Relaxed structures: Pnma ZrPtGe(001) on Fm-3m HfN(100)

4 cells of ZrPtGe(001) on 10 of HfN(100), with [100] along [011]; the film is strained by +0.3% and −4.4% in the plane and +1.8% along its normal. The learned potential PET-MAD placed the film on the substrate, for up to three pairs of terminations. DFT then relaxed up to 6 Å on each side of the interface, with the rest of the substrate held and the rest of the film rigid, and the same atoms of each slab alone.

The interface (24 Ge, 60 Hf, 60 N, 24 Pt and 24 Zr atoms), relaxed in r2SCAN+rVV10:
192
Lattice="6.3839 0 0 0 15.9599 0 0 0 38.4" pbc="T T F"
N 0.007 0 6.969
N 3.199 0 6.969
N 0.007 3.192 6.969
N 3.199 3.192 6.969
N 0.007 6.384 6.969
N 3.199 6.384 6.969
N 0.007 9.576 6.969
N 3.199 9.576 6.969
N 0.007 12.768 6.969
N 3.199 12.768 6.969
Hf 1.601 1.596 7.17
Hf 4.793 1.596 7.17
Hf 1.601 4.788 7.17
Hf 4.793 4.788 7.17
Hf 1.601 7.98 7.17
Hf 4.793 7.98 7.17
Hf 1.601 11.172 7.17
Hf 4.793 11.172 7.17
Hf 1.601 14.364 7.17
Hf 4.793 14.364 7.17
Hf 0.002 -0.001 9.33
Hf 3.194 -0.001 9.33
N 1.6 1.595 9.308
N 4.792 1.595 9.308
Hf 0.002 3.191 9.33
Hf 3.194 3.191 9.33
N 1.6 4.787 9.308
N 4.792 4.787 9.308
Hf 0.002 6.383 9.33
Hf 3.194 6.383 9.33
N 1.6 7.979 9.308
N 4.792 7.979 9.308
Hf 0.002 9.575 9.33
Hf 3.194 9.575 9.33
N 1.6 11.171 9.308
N 4.792 11.171 9.308
Hf 0.002 12.767 9.33
Hf 3.194 12.767 9.33
N 1.6 14.363 9.308
N 4.792 14.363 9.308
N 0 0 11.582
N 3.192 0 11.582
Hf 1.596 1.596 11.582
Hf 4.788 1.596 11.582
N 0 3.192 11.582
N 3.192 3.192 11.582
Hf 1.596 4.788 11.582
Hf 4.788 4.788 11.582
N 0 6.384 11.582
N 3.192 6.384 11.582
Hf 1.596 7.98 11.582
Hf 4.788 7.98 11.582
N 0 9.576 11.582
N 3.192 9.576 11.582
Hf 1.596 11.172 11.582
Hf 4.788 11.172 11.582
N 0 12.768 11.582
N 3.192 12.768 11.582
Hf 1.596 14.364 11.582
Hf 4.788 14.364 11.582
N 1.595 1.589 13.786
N 4.789 1.587 13.787
Hf 0.001 3.185 13.848
Hf 3.19 3.187 13.837
N 1.593 4.791 13.771
N 4.791 4.792 13.772
Hf 3.189 6.394 13.847
N 1.597 7.99 13.8
N 4.79 7.992 13.808
N 1.6 11.178 13.825
N 4.788 11.176 13.838
N 1.599 14.355 13.816
N 4.789 14.356 13.829
Hf 0.003 6.399 13.857
Hf 0.006 9.586 13.878
Hf 3.189 9.583 13.862
Hf 0.006 12.766 13.876
Hf 3.189 12.768 13.862
Hf 0.006 15.947 13.874
Hf 3.189 15.951 13.861
Hf 1.627 1.601 16.044
Hf 4.769 1.603 16.047
Hf 1.622 4.784 16.021
Hf 4.759 4.785 16.021
N 0 3.191 16.125
N 0.004 6.386 16.143
Hf 1.625 7.987 16.063
Hf 4.774 7.983 16.07
Hf 1.619 11.173 16.114
Hf 4.785 11.175 16.12
Hf 1.619 14.362 16.095
Hf 4.779 14.362 16.104
N 0.008 0.005 16.2
N 3.196 0.002 16.198
N 3.193 3.191 16.169
N 3.193 6.388 16.174
N 0.011 9.575 16.241
N 3.199 9.576 16.205
N 3.197 12.77 16.198
N 0.012 12.77 16.259
N 4.794 4.785 18.124
N 4.8 1.618 18.206
N 1.565 4.768 18.214
N 1.583 1.655 18.268
Hf 0.008 3.227 18.303
Hf 0.027 6.326 18.319
N 1.604 7.921 18.306
N 4.802 7.981 18.268
N 1.621 11.156 18.34
N 4.772 11.191 18.263
N 4.789 14.335 18.272
N 1.611 14.407 18.332
Hf 0.042 0.075 18.397
Hf 3.196 6.313 18.519
Hf 0.051 9.513 18.486
Hf 3.203 0.076 18.565
Hf 3.194 3.227 18.568
Hf 3.196 9.529 18.617
Hf 0.034 12.793 18.564
Hf 3.172 12.784 18.635
Pt 5.054 10.981 20.373
Pt 5.001 14.875 20.395
Pt 4.978 7.11 20.464
Pt 5.025 2.89 20.636
Pt 3.126 4.987 21.118
Pt 3.138 0.914 21.23
Ge 5.907 5.033 21.299
Pt 3.19 9.069 21.315
Pt 3.212 12.907 21.333
Ge 5.928 0.862 21.513
Ge 5.845 9.043 21.627
Ge 5.803 12.934 21.64
Zr 1.451 2.953 21.947
Zr 1.427 7.076 21.923
Zr 1.371 11.004 21.961
Zr 1.405 14.825 21.951
Zr 4.47 6.96 23.204
Zr 4.452 10.961 23.233
Zr 4.454 14.953 23.215
Zr 4.473 3.001 23.26
Ge 2.608 4.991 23.628
Ge 2.608 0.98 23.69
Ge 2.611 8.964 23.736
Pt 0.077 4.983 23.839
Ge 2.618 12.953 23.756
Pt 0.095 0.985 23.982
Pt 0.113 8.964 24.049
Pt 0.118 12.955 24.054
Pt 2.019 2.998 25.077
Pt 2.01 6.949 25.089
Pt 1.999 10.955 25.109
Pt 2.003 14.964 25.103
Ge 5.944 2.997 25.541
Ge 5.924 6.946 25.533
Ge 5.913 14.959 25.544
Ge 5.909 10.959 25.555
Zr 4.083 0.985 26.028
Zr 4.083 4.974 26.028
Zr 4.083 8.964 26.028
Zr 4.083 12.954 26.028
Zr 0.86 0.987 27.092
Zr 0.86 4.977 27.092
Zr 0.86 8.967 27.092
Zr 0.86 12.957 27.092
Ge 2.69 2.981 27.551
Ge 2.69 6.971 27.551
Ge 2.69 10.961 27.551
Ge 2.69 14.951 27.551
Pt 5.225 2.985 27.981
Pt 5.225 6.975 27.981
Pt 5.225 10.965 27.981
Pt 5.225 14.955 27.981
Pt 3.342 0.987 28.918
Pt 3.342 4.977 28.918
Pt 3.342 8.967 28.918
Pt 3.342 12.957 28.918
Ge 5.875 0.987 29.587
Ge 5.875 4.977 29.587
Ge 5.875 8.967 29.587
Ge 5.875 12.957 29.587
Zr 1.316 2.983 29.984
Zr 1.316 6.973 29.984
Zr 1.316 10.963 29.984
Zr 1.316 14.953 29.984
Zr 4.32 2.985 30.792
Zr 4.32 6.975 30.792
Zr 4.32 10.965 30.792
Zr 4.32 14.955 30.792
Ge 2.616 0.99 31.459
Ge 2.616 4.979 31.459
Ge 2.616 8.969 31.459
Ge 2.616 12.959 31.459

The strained slab of Pnma ZrPtGe(001) alone (24 Ge, 24 Pt and 24 Zr atoms), relaxed in r2SCAN+rVV10:
72
Lattice="6.3839 0 0 0 15.9599 0 0 0 24" pbc="T T F"
Pt 4.962 3.006 6.551
Pt 4.967 6.955 6.551
Pt 4.963 10.985 6.551
Pt 4.967 14.934 6.551
Ge 6.113 0.992 7.1
Ge 6.183 4.979 7.094
Ge 6.116 8.971 7.099
Ge 6.183 12.958 7.093
Pt 3.285 0.988 7.385
Pt 3.252 4.982 7.385
Pt 3.284 8.969 7.385
Pt 3.253 12.961 7.385
Zr 1.411 2.967 8.005
Zr 1.409 6.994 8.007
Zr 1.411 10.948 8.006
Zr 1.409 14.974 8.005
Zr 4.498 3.001 9.13
Zr 4.498 6.962 9.13
Zr 4.499 10.981 9.13
Zr 4.498 14.942 9.13
Ge 2.591 0.991 9.732
Ge 2.583 4.981 9.734
Ge 2.591 8.971 9.732
Ge 2.584 12.961 9.733
Pt 0.037 0.991 9.837
Pt 0.05 4.981 9.842
Pt 0.037 8.971 9.837
Pt 0.051 12.961 9.842
Pt 2.064 2.984 11.103
Pt 2.064 6.978 11.103
Pt 2.064 10.964 11.103
Pt 2.064 14.958 11.103
Ge 5.97 2.986 11.491
Ge 5.97 6.975 11.491
Ge 5.97 10.966 11.491
Ge 5.97 14.956 11.491
Zr 4.132 0.989 12.003
Zr 4.132 4.979 12.003
Zr 4.132 8.969 12.003
Zr 4.132 12.959 12.003
Zr 0.909 0.992 13.068
Zr 0.909 4.982 13.068
Zr 0.909 8.972 13.068
Zr 0.909 12.962 13.068
Ge 2.739 2.986 13.526
Ge 2.739 6.976 13.526
Ge 2.739 10.966 13.526
Ge 2.739 14.956 13.526
Pt 5.274 2.99 13.956
Pt 5.274 6.98 13.956
Pt 5.274 10.97 13.956
Pt 5.274 14.96 13.956
Pt 3.391 0.992 14.893
Pt 3.391 4.982 14.893
Pt 3.391 8.972 14.893
Pt 3.391 12.962 14.893
Ge 5.924 0.992 15.563
Ge 5.924 4.981 15.563
Ge 5.924 8.972 15.563
Ge 5.924 12.961 15.563
Zr 1.365 2.988 15.96
Zr 1.365 6.978 15.96
Zr 1.365 10.968 15.96
Zr 1.365 14.958 15.96
Zr 4.369 2.99 16.767
Zr 4.369 6.98 16.767
Zr 4.369 10.97 16.767
Zr 4.369 14.96 16.767
Ge 2.665 0.994 17.434
Ge 2.665 4.984 17.434
Ge 2.665 8.974 17.434
Ge 2.665 12.964 17.434

The interface (24 Ge, 60 Hf, 60 N, 24 Pt and 24 Zr atoms), relaxed in r2SCAN+rVV10:
192
Lattice="6.3839 0 0 0 15.9599 0 0 0 38.4" pbc="T T F"
N 0.007 0 7.069
N 3.199 0 7.069
N 0.007 3.192 7.069
N 3.199 3.192 7.069
N 0.007 6.384 7.069
N 3.199 6.384 7.069
N 0.007 9.576 7.069
N 3.199 9.576 7.069
N 0.007 12.768 7.069
N 3.199 12.768 7.069
Hf 1.601 1.596 7.27
Hf 4.793 1.596 7.27
Hf 1.601 4.788 7.27
Hf 4.793 4.788 7.27
Hf 1.601 7.98 7.27
Hf 4.793 7.98 7.27
Hf 1.601 11.172 7.27
Hf 4.793 11.172 7.27
Hf 1.601 14.364 7.27
Hf 4.793 14.364 7.27
Hf 0.002 -0.001 9.429
Hf 3.194 -0.001 9.429
N 1.6 1.595 9.408
N 4.792 1.595 9.408
Hf 0.002 3.191 9.429
Hf 3.194 3.191 9.429
N 1.6 4.787 9.408
N 4.792 4.787 9.408
Hf 0.002 6.383 9.429
Hf 3.194 6.383 9.429
N 1.6 7.979 9.408
N 4.792 7.979 9.408
Hf 0.002 9.575 9.429
Hf 3.194 9.575 9.429
N 1.6 11.171 9.408
N 4.792 11.171 9.408
Hf 0.002 12.767 9.429
Hf 3.194 12.767 9.429
N 1.6 14.363 9.408
N 4.792 14.363 9.408
N 0 0 11.681
N 3.192 0 11.681
Hf 1.596 1.596 11.681
Hf 4.788 1.596 11.681
N 0 3.192 11.681
N 3.192 3.192 11.681
Hf 1.596 4.788 11.681
Hf 4.788 4.788 11.681
N 0 6.384 11.681
N 3.192 6.384 11.681
Hf 1.596 7.98 11.681
Hf 4.788 7.98 11.681
N 0 9.576 11.681
N 3.192 9.576 11.681
Hf 1.596 11.172 11.681
Hf 4.788 11.172 11.681
N 0 12.768 11.681
N 3.192 12.768 11.681
Hf 1.596 14.364 11.681
Hf 4.788 14.364 11.681
N 1.589 1.596 13.903
N 4.784 1.596 13.922
N 1.593 4.795 13.9
N 4.78 4.784 13.912
N 1.6 7.988 13.91
N 4.775 7.983 13.91
Hf 3.189 9.576 13.913
Hf 6.375 9.576 13.938
N 1.6 11.164 13.91
N 4.775 11.169 13.91
N 1.592 14.357 13.9
N 4.78 14.368 13.912
Hf 3.19 3.197 13.98
Hf 6.375 3.198 13.975
Hf 3.191 6.384 13.961
Hf 6.375 6.383 13.955
Hf 3.191 12.769 13.961
Hf 6.375 12.769 13.955
Hf 3.19 15.956 13.98
Hf 6.375 15.955 13.976
Hf 1.582 1.597 16.188
Hf 4.764 1.597 16.202
Hf 1.578 4.795 16.183
Hf 4.779 4.819 16.187
Hf 1.584 7.998 16.192
Hf 4.769 8.007 16.197
N 3.179 9.577 16.159
Hf 4.769 11.146 16.197
Hf 1.584 11.155 16.193
Hf 4.778 14.335 16.187
Hf 1.578 14.358 16.183
N 3.181 3.202 16.317
N 6.37 3.196 16.284
N 3.179 6.404 16.281
N 6.374 6.409 16.286
N 6.37 9.577 16.259
N 3.179 12.749 16.28
N 6.374 12.745 16.287
N 3.181 15.952 16.317
N 6.369 15.957 16.284
N 1.609 1.597 18.344
N 1.607 4.864 18.334
N 4.745 8.026 18.322
N 1.631 8.065 18.32
N 1.63 11.088 18.321
N 4.745 11.127 18.323
N 1.607 14.29 18.333
N 4.766 4.846 18.438
N 4.765 14.309 18.44
Hf 6.345 3.203 18.549
Hf 6.344 15.95 18.549
N 4.763 1.597 18.554
Hf 3.122 3.209 18.61
Hf 3.168 6.448 18.564
Hf 6.381 6.395 18.602
Hf 6.378 9.576 18.597
Hf 3.168 12.707 18.563
Hf 6.38 12.758 18.603
Hf 3.121 15.945 18.61
Hf 3.21 9.577 19.03
Pt 0.659 3.561 21.047
Pt 0.629 7.473 20.988
Pt 0.634 11.687 20.988
Pt 0.659 15.6 21.046
Ge 3.212 7.569 21.164
Ge 3.214 11.595 21.165
Ge 3.142 3.597 21.316
Ge 3.14 15.57 21.318
Zr 5.066 1.602 21.46
Zr 5.118 5.509 21.689
Zr 5.116 13.66 21.683
Zr 5.2 9.583 21.771
Zr 1.907 5.617 22.83
Zr 1.93 9.582 22.762
Zr 1.907 13.549 22.83
Zr 1.873 1.604 22.862
Ge 0.005 3.597 23.429
Ge 0.051 7.607 23.395
Ge 0.05 11.562 23.393
Ge 0.005 15.57 23.428
Pt 3.923 7.588 23.647
Pt 3.924 11.578 23.647
Pt 3.896 3.589 23.726
Pt 3.897 15.578 23.726
Pt 5.808 13.552 24.75
Pt 5.816 1.604 24.784
Pt 5.808 5.616 24.75
Pt 5.806 9.585 24.768
Ge 3.317 1.603 25.22
Ge 3.32 5.598 25.207
Ge 3.313 9.584 25.181
Ge 3.32 13.568 25.206
Zr 1.492 3.602 25.721
Zr 1.501 7.59 25.711
Zr 1.501 11.576 25.71
Zr 1.492 15.564 25.721
Zr 4.689 3.599 26.724
Zr 4.689 7.589 26.724
Zr 4.689 11.579 26.724
Zr 4.689 15.569 26.724
Ge 0.104 1.602 27.246
Ge 0.104 5.592 27.246
Ge 0.104 9.582 27.246
Ge 0.104 13.572 27.246
Pt 2.6 1.604 27.643
Pt 2.6 5.594 27.643
Pt 2.6 9.584 27.643
Pt 2.6 13.574 27.643
Pt 0.685 3.598 28.714
Pt 0.685 7.588 28.714
Pt 0.685 11.578 28.714
Pt 0.685 15.568 28.714
Ge 3.191 3.598 29.01
Ge 3.191 7.588 29.01
Ge 3.191 11.578 29.01
Ge 3.191 15.568 29.01
Zr 5.109 1.606 29.724
Zr 5.109 5.596 29.724
Zr 5.109 9.586 29.724
Zr 5.109 13.576 29.724
Zr 1.844 1.606 30.624
Zr 1.844 5.596 30.624
Zr 1.844 9.586 30.624
Zr 1.844 13.575 30.624
Ge 0.071 3.599 31.323
Pt 3.907 3.6 31.344
Ge 0.071 7.589 31.323
Pt 3.907 7.59 31.344
Ge 0.071 11.579 31.323
Pt 3.907 11.58 31.344
Ge 0.071 15.569 31.323
Pt 3.907 15.57 31.344

The strained slab of Pnma ZrPtGe(001) alone (24 Ge, 24 Pt and 24 Zr atoms), relaxed in r2SCAN+rVV10:
72
Lattice="6.3839 0 0 0 15.9599 0 0 0 24" pbc="T T F"
Pt 0.673 3.603 6.89
Ge 3.236 3.603 6.891
Pt 0.673 7.593 6.89
Ge 3.236 7.593 6.891
Pt 0.673 11.583 6.89
Ge 3.236 11.583 6.891
Pt 0.673 15.573 6.89
Ge 3.236 15.573 6.891
Zr 5.045 1.608 7.583
Zr 5.045 5.598 7.583
Zr 5.045 9.588 7.583
Zr 5.045 13.578 7.583
Zr 1.912 1.608 8.528
Zr 1.912 5.598 8.528
Zr 1.912 9.588 8.528
Zr 1.912 13.578 8.528
Ge 6.366 3.603 9.215
Ge 6.366 7.593 9.215
Ge 6.366 11.583 9.215
Ge 6.366 15.573 9.215
Pt 3.855 3.603 9.471
Pt 3.854 7.593 9.471
Pt 3.854 11.583 9.471
Pt 3.854 15.573 9.471
Pt 5.765 1.608 10.549
Pt 5.764 5.598 10.549
Pt 5.765 9.588 10.549
Pt 5.764 13.578 10.549
Ge 3.265 1.608 10.978
Ge 3.265 5.598 10.978
Ge 3.265 9.588 10.978
Ge 3.265 13.578 10.978
Zr 1.456 3.603 11.488
Zr 1.456 7.592 11.488
Zr 1.456 11.582 11.488
Zr 1.456 15.572 11.488
Zr 4.653 3.603 12.508
Zr 4.653 7.593 12.508
Zr 4.653 11.583 12.508
Zr 4.653 15.573 12.508
Ge 0.068 1.606 13.031
Ge 0.068 5.596 13.031
Ge 0.068 9.586 13.031
Ge 0.068 13.576 13.031
Pt 2.564 1.608 13.427
Pt 2.564 5.598 13.427
Pt 2.564 9.588 13.427
Pt 2.564 13.578 13.427
Pt 0.65 3.602 14.498
Pt 0.65 7.592 14.498
Pt 0.65 11.582 14.498
Pt 0.65 15.572 14.498
Ge 3.155 3.602 14.794
Ge 3.155 7.592 14.794
Ge 3.155 11.582 14.794
Ge 3.155 15.572 14.794
Zr 5.074 1.611 15.508
Zr 5.074 5.601 15.508
Zr 5.074 9.591 15.508
Zr 5.074 13.581 15.508
Zr 1.809 1.61 16.408
Zr 1.809 5.6 16.408
Zr 1.809 9.59 16.408
Zr 1.809 13.58 16.408
Ge 0.036 3.604 17.107
Pt 3.871 3.604 17.129
Ge 0.036 7.594 17.107
Pt 3.871 7.594 17.129
Ge 0.036 11.583 17.107
Pt 3.871 11.584 17.129
Ge 0.036 15.573 17.107
Pt 3.871 15.574 17.129

The interface (24 Ge, 60 Hf, 60 N, 24 Pt and 24 Zr atoms), relaxed in r2SCAN+rVV10:
192
Lattice="6.3839 0 0 0 15.9599 0 0 0 38.4" pbc="T T F"
N 0.007 0 6.956
N 3.199 0 6.956
N 0.007 3.192 6.956
N 3.199 3.192 6.956
N 0.007 6.384 6.956
N 3.199 6.384 6.956
N 0.007 9.576 6.956
N 3.199 9.576 6.956
N 0.007 12.768 6.956
N 3.199 12.768 6.956
Hf 1.601 1.596 7.157
Hf 4.793 1.596 7.157
Hf 1.601 4.788 7.157
Hf 4.793 4.788 7.157
Hf 1.601 7.98 7.157
Hf 4.793 7.98 7.157
Hf 1.601 11.172 7.157
Hf 4.793 11.172 7.157
Hf 1.601 14.364 7.157
Hf 4.793 14.364 7.157
Hf 0.002 -0.001 9.316
Hf 3.194 -0.001 9.316
N 1.6 1.595 9.295
N 4.792 1.595 9.295
Hf 0.002 3.191 9.316
Hf 3.194 3.191 9.316
N 1.6 4.787 9.295
N 4.792 4.787 9.295
Hf 0.002 6.383 9.316
Hf 3.194 6.383 9.316
N 1.6 7.979 9.295
N 4.792 7.979 9.295
Hf 0.002 9.575 9.316
Hf 3.194 9.575 9.316
N 1.6 11.171 9.295
N 4.792 11.171 9.295
Hf 0.002 12.767 9.316
Hf 3.194 12.767 9.316
N 1.6 14.363 9.295
N 4.792 14.363 9.295
N 0 0 11.568
N 3.192 0 11.568
Hf 1.596 1.596 11.568
Hf 4.788 1.596 11.568
N 0 3.192 11.568
N 3.192 3.192 11.568
Hf 1.596 4.788 11.568
Hf 4.788 4.788 11.568
N 0 6.384 11.568
N 3.192 6.384 11.568
Hf 1.596 7.98 11.568
Hf 4.788 7.98 11.568
N 0 9.576 11.568
N 3.192 9.576 11.568
Hf 1.596 11.172 11.568
Hf 4.788 11.172 11.568
N 0 12.768 11.568
N 3.192 12.768 11.568
Hf 1.596 14.364 11.568
Hf 4.788 14.364 11.568
Hf 3.187 0 13.832
Hf 6.381 0 13.829
N 1.597 1.608 13.776
N 4.783 1.597 13.762
Hf 3.194 3.212 13.839
Hf 6.378 3.201 13.85
N 1.598 4.806 13.827
N 4.784 4.8 13.792
Hf 3.198 6.397 13.83
N 4.783 7.98 13.817
Hf 3.198 9.564 13.83
N 1.598 11.154 13.828
N 4.785 11.16 13.793
Hf 3.194 12.748 13.839
N 1.597 14.351 13.777
N 4.783 14.363 13.762
Hf 6.383 6.393 13.869
N 1.604 7.98 13.855
Hf 6.383 9.567 13.87
Hf 6.378 12.759 13.85
Hf 1.592 1.589 16.032
Hf 4.78 1.607 16.011
Hf 1.593 14.37 16.032
Hf 4.78 14.352 16.012
N 3.183 0 16.12
N 6.381 0 16.145
N 0.009 3.209 16.101
Hf 1.621 4.798 16.118
Hf 4.771 4.826 16.067
N 0.01 6.398 16.138
Hf 4.759 7.98 16.139
N 0.01 9.562 16.139
Hf 4.771 11.134 16.068
Hf 1.622 11.162 16.119
N 0.01 12.751 16.102
N 3.185 3.2 16.172
N 3.187 6.386 16.161
Hf 1.64 7.98 16.162
N 3.187 9.573 16.16
N 3.185 12.76 16.174
N 1.629 1.584 18.222
N 4.736 1.566 18.179
N 4.767 4.755 18.21
N 4.768 11.204 18.211
N 1.629 14.376 18.226
N 4.737 14.394 18.179
Hf 3.161 0 18.334
Hf 6.365 3.135 18.278
Hf 0.052 6.336 18.35
N 4.758 7.98 18.261
Hf 6.368 12.825 18.278
Hf 6.315 0.001 18.39
Hf 3.226 3.183 18.444
Hf 0.052 9.622 18.35
N 1.618 4.743 18.468
N 1.619 11.216 18.471
Hf 3.228 12.776 18.45
N 1.646 7.979 18.562
Hf 3.31 6.355 18.941
Hf 3.311 9.604 18.947
Ge 5.704 2.008 20.672
Ge 5.698 13.938 20.673
Ge 5.585 6.024 20.775
Ge 5.585 9.923 20.776
Zr 1.215 4.18 20.942
Zr 1.212 11.772 20.945
Zr 1.188 7.974 20.983
Zr 1.156 15.949 21.224
Zr 4.396 3.963 22.018
Zr 4.395 11.981 22.019
Zr 4.375 15.954 21.987
Zr 4.376 7.973 22.112
Ge 2.55 2.05 22.308
Ge 2.551 13.896 22.316
Ge 2.558 6 22.366
Ge 2.558 9.946 22.364
Pt 0.111 2.017 23.06
Pt 0.085 5.996 23.086
Pt 0.085 9.949 23.087
Pt 0.108 13.927 23.061
Pt 1.974 3.998 23.987
Pt 1.968 7.973 23.997
Pt 1.973 11.947 23.988
Pt 1.986 15.952 23.982
Ge 5.807 3.991 24.411
Ge 5.809 7.972 24.445
Ge 5.806 11.953 24.412
Ge 5.818 15.953 24.37
Zr 3.944 1.986 24.816
Zr 3.946 13.959 24.82
Zr 3.951 5.975 24.86
Zr 3.951 9.969 24.86
Zr 0.827 1.985 25.95
Zr 0.83 5.975 25.954
Zr 0.83 9.969 25.954
Zr 0.827 13.959 25.95
Ge 2.671 3.982 26.461
Ge 2.671 7.972 26.461
Ge 2.671 11.962 26.461
Ge 2.671 15.952 26.461
Pt 5.147 3.983 26.827
Pt 5.147 7.973 26.827
Pt 5.147 11.963 26.827
Pt 5.147 15.953 26.827
Pt 3.084 1.989 28.092
Pt 3.084 5.979 28.092
Pt 3.084 9.969 28.092
Pt 3.084 13.959 28.092
Ge 5.605 1.988 28.196
Ge 5.605 5.978 28.196
Ge 5.605 9.968 28.196
Ge 5.605 13.958 28.196
Zr 1.129 3.984 28.797
Zr 1.129 7.974 28.797
Zr 1.129 11.964 28.797
Zr 1.129 15.954 28.797
Zr 4.416 3.984 29.933
Zr 4.416 7.974 29.933
Zr 4.416 11.964 29.933
Zr 4.416 15.954 29.933
Pt 6.304 1.989 30.534
Pt 6.304 5.979 30.534
Pt 6.304 9.969 30.534
Pt 6.304 13.959 30.534
Ge 2.772 1.986 30.812
Ge 2.772 5.976 30.812
Ge 2.772 9.966 30.812
Ge 2.772 13.956 30.812
Pt 1.607 3.981 31.38
Pt 1.607 7.971 31.38
Pt 1.607 11.961 31.38
Pt 1.607 15.951 31.38

The strained slab of Pnma ZrPtGe(001) alone (24 Ge, 24 Pt and 24 Zr atoms), relaxed in r2SCAN+rVV10:
72
Lattice="6.3839 0 0 0 15.9599 0 0 0 24" pbc="T T F"
Ge 5.635 1.982 6.628
Ge 5.635 5.972 6.628
Ge 5.635 9.962 6.628
Ge 5.635 13.952 6.628
Zr 0.994 3.977 7.212
Zr 0.994 7.967 7.212
Zr 0.994 11.957 7.212
Zr 0.994 15.947 7.212
Zr 4.373 3.977 8.085
Zr 4.373 7.967 8.086
Zr 4.373 11.957 8.085
Zr 4.373 15.947 8.086
Ge 2.519 1.982 8.359
Ge 2.519 5.972 8.359
Ge 2.519 9.962 8.359
Ge 2.519 13.952 8.359
Pt 0.023 1.981 9.12
Pt 0.023 5.971 9.12
Pt 0.023 9.961 9.12
Pt 0.023 13.951 9.12
Pt 1.91 3.977 10.041
Pt 1.91 7.966 10.041
Pt 1.91 11.957 10.041
Pt 1.91 15.946 10.041
Ge 5.754 3.976 10.477
Ge 5.754 7.966 10.477
Ge 5.754 11.956 10.477
Ge 5.754 15.946 10.477
Zr 3.885 1.981 10.855
Zr 3.885 5.971 10.856
Zr 3.885 9.961 10.855
Zr 3.885 13.951 10.855
Zr 0.765 1.981 12.009
Zr 0.765 5.971 12.009
Zr 0.765 9.961 12.009
Zr 0.765 13.951 12.009
Ge 2.612 3.976 12.516
Ge 2.612 7.966 12.516
Ge 2.612 11.956 12.516
Ge 2.612 15.946 12.516
Pt 5.089 3.977 12.882
Pt 5.089 7.967 12.882
Pt 5.089 11.957 12.882
Pt 5.089 15.947 12.882
Pt 3.025 1.983 14.147
Pt 3.025 5.973 14.147
Pt 3.025 9.963 14.147
Pt 3.025 13.953 14.147
Ge 5.547 1.982 14.251
Ge 5.547 5.972 14.251
Ge 5.547 9.962 14.251
Ge 5.547 13.952 14.251
Zr 1.07 3.978 14.852
Zr 1.07 7.968 14.852
Zr 1.07 11.958 14.852
Zr 1.07 15.948 14.852
Zr 4.358 3.978 15.988
Zr 4.358 7.968 15.988
Zr 4.358 11.958 15.988
Zr 4.358 15.948 15.988
Pt 6.245 1.983 16.59
Pt 6.245 5.973 16.59
Pt 6.245 9.963 16.59
Pt 6.245 13.953 16.59
Ge 2.713 1.98 16.867
Ge 2.713 5.97 16.867
Ge 2.713 9.96 16.867
Ge 2.713 13.95 16.867
Pt 1.548 3.975 17.436
Pt 1.548 7.965 17.436
Pt 1.548 11.955 17.436
Pt 1.548 15.945 17.436
